Relaxed structures from a DFT study of a free-standing 0.77 nm thick (100) film of Ir (Fm-3m); 4 atomic layers, with 6.7 H atoms/nm² adsorbed in an ordered layer on the top face

They can include metastable forms, forms that only their symmetry keeps from distorting, and reference structures, such as a clean host or a free molecule. Many lattices were held, and may come from another functional.

A film (1 H and 8 Ir atoms), relaxed in PBEsol:
9
Lattice="2.724 2.724 0 -2.724 2.724 0 0 0 20.8" pbc="T T F"
Ir -1.263 1.369 7.539
Ir -1.271 4.093 7.539
Ir -2.629 2.726 9.352
Ir 0.095 2.736 9.352
Ir -1.264 1.369 11.296
Ir -1.27 4.093 11.296
Ir -2.629 2.723 13.135
Ir 0.095 2.739 13.135
H 0.095 1.369 14.289

A film (1 H and 8 Ir atoms), relaxed in r2SCAN:
9
Lattice="2.724 2.724 0 -2.724 2.724 0 0 0 20.8" pbc="T T F"
Ir -1.262 1.369 7.516
Ir -1.271 4.093 7.516
Ir -2.629 2.723 9.339
Ir 0.095 2.739 9.339
Ir -1.259 1.369 11.305
Ir -1.275 4.093 11.305
Ir -2.629 2.723 13.155
Ir 0.095 2.739 13.155
H 0.095 1.369 14.303

A film (1 H and 8 Ir atoms), relaxed in PBEsol:
9
Lattice="2.724 2.724 0 -2.724 2.724 0 0 0 20.8" pbc="T T F"
Ir -1.347 1.441 7.575
Ir 1.377 1.441 7.575
Ir 0.015 0.079 9.383
Ir 0.015 2.803 9.385
Ir -1.347 1.441 11.345
Ir 1.377 1.441 11.345
Ir 0.015 2.803 13.148
Ir 0.015 0.079 13.183
H 0.015 0.079 14.784

A film (1 H and 8 Ir atoms), relaxed in r2SCAN:
9
Lattice="2.724 2.724 0 -2.724 2.724 0 0 0 20.8" pbc="T T F"
Ir -1.347 1.441 7.549
Ir 1.377 1.441 7.549
Ir 0.015 0.079 9.365
Ir 0.015 2.803 9.375
Ir -1.347 1.441 11.353
Ir 1.377 1.441 11.353
Ir 0.015 0.079 13.208
Ir 0.015 2.803 13.169
H 0.015 0.079 14.801
